Relaxed structures: Pnma YAlO3(001) on Pnma NdGaO3(100)

1 cell of YAlO3(001) on 1 of NdGaO3(100), with [100] along [001]; the film is strained by +4.8% and +2.2% in the plane and −2.3% along its normal. The learned potential PET-MAD placed the film on the substrate, for up to three pairs of terminations. DFT then relaxed up to 6 Å on each side of the interface, with the rest of the substrate held and the rest of the film rigid, and the same atoms of each slab alone.

The interface (14 Al, 14 Ga, 14 Nd, 84 O and 14 Y atoms), relaxed in r2SCAN+rVV10:
140
Lattice="5.4229 0 0 0 7.7085 0 0 0 50.4" pbc="T T F"
O 1.984 3.812 6.943
O 3.697 0.007 7.023
O 0.142 1.932 7.924
Ga 0.359 3.797 7.939
O 5.233 5.607 7.895
Ga 5.248 0.01 8.043
Nd 2.819 5.686 7.985
Nd 2.759 1.866 8.088
O 1.468 7.464 9.003
O 4.043 3.631 9.439
O 1.304 4.028 9.537
O 4.267 0.162 9.7
Nd 0.033 5.751 10.598
O 2.339 1.871 10.695
Ga 2.711 0.015 10.839
Ga 2.691 3.796 10.821
O 2.999 5.784 10.797
Nd 5.378 1.989 10.904
O 1.136 7.416 11.957
O 1.176 4.145 12.078
O 3.857 0.33 12.415
O 3.857 3.524 12.415
Nd 2.655 5.781 13.331
O 0.434 1.927 13.48
Ga 0 0 13.575
Ga 0 3.854 13.575
O 4.989 5.781 13.669
Nd 2.768 1.927 13.818
O 1.566 4.184 14.735
O 1.566 7.379 14.735
O 4.277 0.33 15.166
O 4.277 3.524 15.166
Nd 0.056 5.781 16.082
O 2.278 1.927 16.232
Ga 2.712 0 16.326
Ga 2.712 3.854 16.326
O 3.145 5.781 16.421
Nd 5.367 1.927 16.57
O 1.146 4.184 17.486
O 1.146 7.379 17.486
O 3.857 0.33 17.917
O 3.857 3.524 17.917
Nd 2.655 5.781 18.834
O 0.434 1.927 18.983
Ga 0 0 19.077
Ga 0 3.854 19.077
O 4.989 5.781 19.172
Nd 2.768 1.927 19.321
O 1.566 4.184 20.237
O 1.566 7.379 20.237
O 4.276 0.346 20.645
O 4.276 3.508 20.645
Nd 0.053 5.781 21.582
O 2.339 1.927 21.814
Ga 2.731 3.893 21.82
O 3.149 5.781 21.833
Ga 2.732 7.67 21.82
Nd 5.409 1.927 22.024
O 1.179 4.222 22.99
O 1.179 7.341 22.99
O 3.904 0.162 23.381
O 3.904 3.692 23.381
O 0.295 1.927 24.379
Nd 2.635 5.781 24.409
Ga 0.038 3.874 24.57
Ga 0.038 7.689 24.57
Nd 2.89 1.927 24.695
O 5.204 5.781 24.898
O 1.653 0.092 25.663
O 1.653 3.762 25.663
O 4.287 0.36 26.145
O 4.287 3.494 26.145
O 2.899 5.781 26.83
Y 0.268 1.927 27.059
Al 2.708 3.906 27.185
Y 5.131 5.781 27.22
Al 2.708 7.657 27.185
O 2.516 1.927 27.511
O 1.095 4.219 28.201
O 1.095 7.344 28.201
O 3.813 4.182 28.685
O 3.813 7.381 28.685
O 5.28 1.927 29.244
Y 2.387 5.781 29.595
Al 5.413 3.858 29.697
Al 5.413 7.705 29.697
Y 3.023 1.927 29.768
O 0.123 5.781 30.127
O 1.597 0.364 30.714
O 1.597 3.49 30.715
O 4.309 0.366 31.191
O 4.309 3.488 31.191
O 2.835 5.781 31.784
Y 0.314 1.927 32.115
Al 2.706 0 32.216
Al 2.707 3.854 32.217
Y 5.098 5.782 32.319
O 2.579 1.927 32.649
O 1.109 4.217 33.248
O 1.108 7.346 33.247
O 3.82 4.218 33.711
O 3.82 7.345 33.711
O 5.289 1.927 34.309
Y 2.387 5.782 34.639
Al 5.418 0 34.742
Al 5.418 3.855 34.742
Y 3.026 1.928 34.844
O 0.123 5.781 35.173
O 1.593 0.364 35.772
O 1.593 3.491 35.772
O 4.303 0.363 36.235
O 4.305 3.491 36.236
O 2.835 5.781 36.834
Y 0.314 1.927 37.164
Al 2.706 0 37.266
Al 2.707 3.854 37.267
Y 5.098 5.782 37.368
O 2.579 1.927 37.698
O 1.103 4.206 38.304
O 1.12 7.329 38.286
O 3.832 4.25 38.736
O 3.81 7.34 38.846
O 5.261 1.842 39.301
Al 0.047 0.02 39.749
Al 0.001 3.804 39.771
Y 2.953 1.949 39.872
Y 2.424 5.736 39.856
O 0.13 5.86 40.316
O 1.588 0.389 40.82
O 1.486 3.516 40.847
O 4.245 3.303 41.058
O 4.219 0.383 41.726
O 2.884 5.615 42.113
Al 2.519 0.392 42.403
Al 3.226 3.849 42.409
Y 0.278 2.195 42.467
Y 5.279 6.111 42.512
O 2.535 2.219 42.843
O 4.794 4.068 43.364
O 1.103 7.706 43.37

The strained slab of Pnma YAlO3(001) alone (14 Al, 42 O and 14 Y atoms), relaxed in r2SCAN+rVV10:
70
Lattice="5.4229 0 0 0 7.7085 0 0 0 30.72" pbc="T T F"
O 4.314 7.702 6.735
O 0.619 3.64 6.755
O 2.887 5.484 7.258
Y 0.119 1.595 7.585
Y 5.139 5.516 7.641
Al 2.187 3.856 7.691
Al 2.903 7.314 7.703
O 2.558 2.102 7.985
O 1.207 7.335 8.366
O 1.19 4.407 9.052
O 3.947 4.194 9.257
O 3.838 7.319 9.282
O 5.297 1.845 9.782
Y 3.008 1.978 10.243
Y 2.478 5.757 10.239
Al 0.004 3.908 10.331
Al 5.381 7.69 10.354
O 0.166 5.869 10.792
O 1.619 0.367 11.25
O 1.6 3.462 11.361
O 4.304 0.382 11.81
O 4.326 3.503 11.794
O 2.85 5.782 12.405
Y 0.33 1.928 12.735
Al 2.721 0.001 12.836
Al 2.722 3.855 12.837
Y 5.113 5.782 12.939
O 2.594 1.928 13.269
O 1.124 4.218 13.868
O 1.123 7.346 13.867
O 3.836 4.218 14.331
O 3.835 7.345 14.331
O 5.305 1.928 14.93
Y 2.402 5.782 15.26
Al 0.01 0.001 15.362
Al 0.011 3.856 15.362
Y 3.041 1.928 15.464
O 0.138 5.782 15.794
O 1.608 0.364 16.392
O 1.608 3.491 16.392
O 4.319 0.364 16.855
O 4.32 3.492 16.856
O 2.85 5.782 17.454
Y 0.33 1.928 17.784
Al 2.721 0.001 17.886
Al 2.722 3.855 17.887
Y 5.113 5.782 17.988
O 2.594 1.928 18.318
O 1.119 4.207 18.924
O 1.136 7.329 18.907
O 3.847 4.251 19.356
O 3.825 7.341 19.466
O 5.277 1.843 19.921
Al 0.062 0.021 20.369
Al 0.016 3.804 20.391
Y 2.969 1.95 20.492
Y 2.439 5.737 20.477
O 0.146 5.861 20.936
O 1.603 0.39 21.44
O 1.501 3.516 21.467
O 4.26 3.303 21.678
O 4.234 0.383 22.347
O 2.9 5.615 22.734
Al 2.535 0.392 23.023
Al 3.241 3.85 23.029
Y 0.294 2.196 23.087
Y 5.294 6.112 23.132
O 2.551 2.22 23.463
O 4.809 4.068 23.984
O 1.118 7.707 23.99

The interface (14 Al, 14 Ga, 14 Nd, 84 O and 14 Y atoms), relaxed in r2SCAN+rVV10:
140
Lattice="5.4229 0 0 0 7.7085 0 0 0 50.4" pbc="T T F"
O 3.695 0.085 7.078
O 3.692 3.769 7.079
O 0.37 1.927 7.909
Nd 2.808 5.783 7.866
O 5.293 5.778 8.034
Ga 5.269 0.076 8.125
Ga 5.268 3.779 8.124
Nd 2.745 1.929 8.174
O 1.51 4.078 9.192
O 1.508 7.485 9.189
O 4.273 0.235 9.751
O 4.271 3.616 9.75
Nd 0.085 5.78 10.59
Ga 2.688 0.025 10.839
O 2.347 1.927 10.769
Ga 2.687 3.83 10.84
O 3.027 5.781 10.835
Nd 5.381 1.927 11.078
O 1.156 4.146 12.04
O 1.156 7.415 12.04
O 3.857 0.33 12.473
O 3.857 3.524 12.473
Nd 2.655 5.781 13.389
O 0.434 1.927 13.538
Ga 0 0 13.633
Ga 0 3.854 13.633
O 4.989 5.781 13.727
Nd 2.768 1.927 13.877
O 1.566 4.184 14.793
O 1.566 7.379 14.793
O 4.277 0.33 15.224
O 4.277 3.524 15.224
Nd 0.056 5.781 16.14
O 2.278 1.927 16.29
Ga 2.712 0 16.384
Ga 2.712 3.854 16.384
O 3.145 5.781 16.479
Nd 5.367 1.927 16.628
O 1.146 4.184 17.544
O 1.146 7.379 17.544
O 3.857 0.33 17.975
O 3.857 3.524 17.975
Nd 2.655 5.781 18.892
O 0.434 1.927 19.041
Ga 0 0 19.135
Ga 0 3.854 19.135
O 4.989 5.781 19.23
Nd 2.768 1.927 19.379
O 1.566 4.184 20.295
O 1.566 7.379 20.295
O 4.287 0.286 20.716
O 4.287 3.568 20.716
O 2.339 1.927 21.734
Nd 0.088 5.781 21.731
Ga 2.717 3.856 21.859
Ga 2.717 7.706 21.859
O 3.06 5.781 22.049
Nd 5.335 1.927 22.096
O 1.167 3.885 23.054
O 1.167 7.678 23.054
O 3.875 0.357 23.44
O 3.875 3.498 23.44
O 5.191 5.781 24.228
Nd 2.832 5.782 24.49
Nd 2.509 1.927 24.556
Ga 5.391 3.909 24.634
Ga 5.391 7.654 24.634
O 0.117 1.927 24.952
O 1.565 4.207 25.74
O 1.565 7.356 25.74
O 4.224 4.164 26.192
O 4.224 7.399 26.192
O 2.787 1.927 26.849
Y 0.231 5.781 27.118
Al 2.653 3.88 27.241
Al 2.653 7.683 27.242
Y 5.051 1.927 27.286
O 2.501 5.781 27.685
O 1.037 0.361 28.239
O 1.037 3.493 28.239
O 3.765 0.352 28.728
O 3.765 3.502 28.728
O 5.23 5.781 29.308
Y 2.33 1.927 29.633
Al 5.362 0.004 29.744
Al 5.362 3.851 29.744
Y 2.98 5.781 29.865
O 0.074 1.927 30.175
O 1.542 4.214 30.769
O 1.542 7.349 30.769
O 4.258 4.215 31.246
O 4.258 7.348 31.246
O 2.781 1.928 31.835
Y 0.261 5.781 32.166
Al 2.653 0 32.267
Al 2.654 3.855 32.268
Y 5.045 1.927 32.37
O 2.526 5.782 32.7
O 1.055 0.363 33.298
O 1.056 3.492 33.299
O 3.767 0.364 33.762
O 3.767 3.491 33.762
O 5.236 5.782 34.361
Y 2.334 1.927 34.69
Al 5.364 0 34.793
Al 5.365 3.854 34.793
Y 2.973 5.781 34.895
O 0.07 1.927 35.224
O 1.539 4.218 35.823
O 1.54 7.345 35.823
O 4.252 4.217 36.287
O 4.25 7.345 36.286
O 2.781 1.928 36.885
Y 0.261 5.781 37.215
Al 2.653 0 37.317
Al 2.654 3.855 37.318
Y 5.045 1.927 37.419
O 2.526 5.782 37.749
O 1.035 0.373 38.305
O 1.036 3.482 38.305
O 3.776 0.37 38.82
O 3.776 3.484 38.821
O 5.211 5.781 39.43
Y 2.353 1.927 39.735
Al 5.363 0.004 39.844
Al 5.364 3.849 39.844
Y 2.999 5.78 39.982
O 0.112 1.927 40.285
O 1.569 4.15 40.724
O 1.569 7.41 40.723
O 4.257 4.162 41.426
O 4.254 7.398 41.423
O 2.903 1.927 42.114
Al 2.525 7.677 42.25
Al 2.525 3.886 42.251
Y 0.298 5.784 42.409
Y 5.316 1.931 42.478
O 2.563 5.781 42.568
O 0.99 0.161 43.223
O 0.991 3.693 43.226

The strained slab of Pnma YAlO3(001) alone (14 Al, 42 O and 14 Y atoms), relaxed in r2SCAN+rVV10:
70
Lattice="5.4229 0 0 0 7.7085 0 0 0 30.24" pbc="T T F"
O 4.292 4.019 6.699
O 4.291 7.547 6.697
O 2.735 1.929 7.351
Y 5.401 5.785 7.432
Y 4.989 1.93 7.503
Al 2.769 0.029 7.673
Al 2.769 3.828 7.673
O 2.389 5.782 7.81
O 1.034 0.309 8.48
O 1.035 3.546 8.482
O 3.717 0.293 9.198
O 3.718 3.562 9.198
O 5.182 5.782 9.623
Y 2.289 1.928 9.941
Al 5.351 3.861 10.07
Al 5.351 7.703 10.069
Y 2.946 5.782 10.188
O 0.075 1.927 10.47
O 1.517 4.219 11.084
O 1.517 7.346 11.084
O 4.255 4.229 11.603
O 4.255 7.335 11.603
O 2.766 1.928 12.164
Y 0.246 5.782 12.495
Al 2.637 0.001 12.596
Al 2.638 3.855 12.597
Y 5.029 1.928 12.698
O 2.51 5.782 13.029
O 1.039 0.364 13.627
O 1.04 3.492 13.628
O 3.751 0.365 14.091
O 3.751 3.492 14.091
O 5.221 5.782 14.689
Y 2.318 1.928 15.019
Al 5.349 0.001 15.121
Al 5.349 3.854 15.122
Y 2.957 5.782 15.223
O 0.054 1.928 15.553
O 1.524 4.219 16.152
O 1.524 7.346 16.152
O 4.236 4.218 16.616
O 4.234 7.346 16.615
O 2.766 1.928 17.214
Y 0.246 5.782 17.544
Al 2.637 0.001 17.646
Al 2.638 3.855 17.646
Y 5.029 1.928 17.748
O 2.51 5.782 18.078
O 1.019 0.373 18.634
O 1.02 3.482 18.634
O 3.76 0.371 19.149
O 3.76 3.485 19.15
O 5.196 5.782 19.759
Y 2.337 1.928 20.064
Al 5.347 0.005 20.172
Al 5.348 3.85 20.172
Y 2.984 5.781 20.311
O 0.096 1.928 20.613
O 1.554 4.15 21.052
O 1.553 7.41 21.052
O 4.241 4.162 21.755
O 4.238 7.399 21.752
O 2.887 1.928 22.443
Al 2.509 3.886 22.58
Al 2.509 7.678 22.578
Y 0.282 5.785 22.738
Y 5.3 1.932 22.807
O 2.547 5.782 22.897
O 0.974 0.162 23.552
O 0.975 3.694 23.554

The interface (14 Al, 14 Ga, 14 Nd, 84 O and 14 Y atoms), relaxed in r2SCAN+rVV10:
140
Lattice="5.4229 0 0 0 7.7085 0 0 0 50.4" pbc="T T F"
O 3.695 0.085 6.973
O 3.692 3.769 6.974
O 0.37 1.927 7.804
Nd 2.808 5.783 7.761
O 5.293 5.778 7.929
Ga 5.269 0.076 8.02
Ga 5.268 3.779 8.019
Nd 2.745 1.929 8.069
O 1.51 4.078 9.087
O 1.508 7.485 9.084
O 4.273 0.235 9.646
O 4.271 3.616 9.645
Nd 0.085 5.78 10.485
Ga 2.688 0.025 10.734
O 2.347 1.927 10.664
Ga 2.687 3.83 10.735
O 3.027 5.781 10.73
Nd 5.381 1.927 10.973
O 1.156 4.146 11.935
O 1.156 7.415 11.935
O 3.857 0.33 12.368
O 3.857 3.524 12.368
Nd 2.655 5.781 13.284
O 0.434 1.927 13.433
Ga 0 0 13.528
Ga 0 3.854 13.528
O 4.989 5.781 13.622
Nd 2.768 1.927 13.772
O 1.566 4.184 14.688
O 1.566 7.379 14.688
O 4.277 0.33 15.119
O 4.277 3.524 15.119
Nd 0.056 5.781 16.035
O 2.278 1.927 16.184
Ga 2.712 0 16.279
Ga 2.712 3.854 16.279
O 3.145 5.781 16.374
Nd 5.367 1.927 16.523
O 1.146 4.184 17.439
O 1.146 7.379 17.439
O 3.857 0.33 17.87
O 3.857 3.524 17.87
Nd 2.655 5.781 18.787
O 0.434 1.927 18.936
Ga 0 0 19.03
Ga 0 3.854 19.03
O 4.989 5.781 19.125
Nd 2.768 1.927 19.274
O 1.566 4.184 20.19
O 1.566 7.379 20.19
O 4.272 0.37 20.55
O 4.272 3.484 20.55
Nd 0.095 5.781 21.598
O 3.182 5.781 21.643
Ga 2.773 3.918 21.735
Ga 2.772 7.645 21.735
O 2.373 1.927 21.809
Nd 5.409 1.927 21.904
O 1.358 4.242 23.079
O 1.357 7.321 23.078
O 4.058 0.077 23.18
O 4.059 3.777 23.179
O 0.312 1.927 24.213
Nd 2.703 1.927 24.448
Nd 2.864 5.781 24.369
Ga 0.054 3.856 24.54
Ga 0.054 7.707 24.54
O 5.322 5.781 24.912
O 3.984 0.41 25.729
O 3.983 3.444 25.728
O 1.33 0.267 26.012
O 1.329 3.587 26.013
O 2.725 5.781 26.71
Y 5.293 1.927 27.002
Al 2.862 0.006 27.148
Al 2.862 3.848 27.148
Y 0.449 5.781 27.203
O 2.966 1.927 27.6
O 4.458 4.23 28.167
O 4.458 7.333 28.168
O 1.724 4.217 28.612
O 1.724 7.346 28.612
O 0.266 1.927 29.212
Y 3.17 5.781 29.55
Al 0.135 3.857 29.654
Al 0.135 7.705 29.654
Y 2.521 1.927 29.768
O 0.006 5.781 30.096
O 3.955 0.359 30.681
O 3.955 3.495 30.681
O 1.243 0.361 31.15
O 1.244 3.493 31.15
O 2.718 5.781 31.746
Y 5.238 1.927 32.076
Al 2.846 0 32.178
Al 2.846 3.854 32.178
Y 0.454 5.781 32.28
O 2.974 1.927 32.61
O 4.445 4.217 33.209
O 4.443 7.345 33.209
O 1.733 4.218 33.672
O 1.732 7.345 33.672
O 0.263 1.927 34.271
Y 3.166 5.781 34.601
Al 0.135 3.854 34.703
Al 0.134 7.708 34.703
Y 2.526 1.926 34.805
O 0.006 5.781 35.135
O 3.96 0.363 35.733
O 3.96 3.491 35.734
O 1.248 0.363 36.198
O 1.249 3.491 36.196
O 2.718 5.781 36.795
Y 5.238 1.927 37.126
Al 2.846 0 37.228
Al 2.846 3.854 37.227
Y 0.454 5.781 37.33
O 2.974 1.927 37.66
O 4.432 4.234 38.248
O 4.449 7.356 38.266
O 1.721 7.312 38.698
O 1.743 4.223 38.807
O 0.291 2.012 39.263
Al 0.129 0.051 39.733
Al 0.082 3.834 39.711
Y 2.599 1.905 39.833
Y 3.129 5.826 39.818
O 5.422 5.702 40.278
O 4.067 0.339 40.809
O 3.964 3.465 40.782
O 1.308 0.551 41.019
O 1.333 3.471 41.688
O 2.668 5.948 42.075
Al 2.326 0.005 42.37
Y 5.274 1.659 42.429
Al 3.033 3.462 42.364
Y 0.273 5.452 42.474
O 3.017 1.635 42.804
O 4.45 3.856 43.332
O 0.758 7.495 43.325
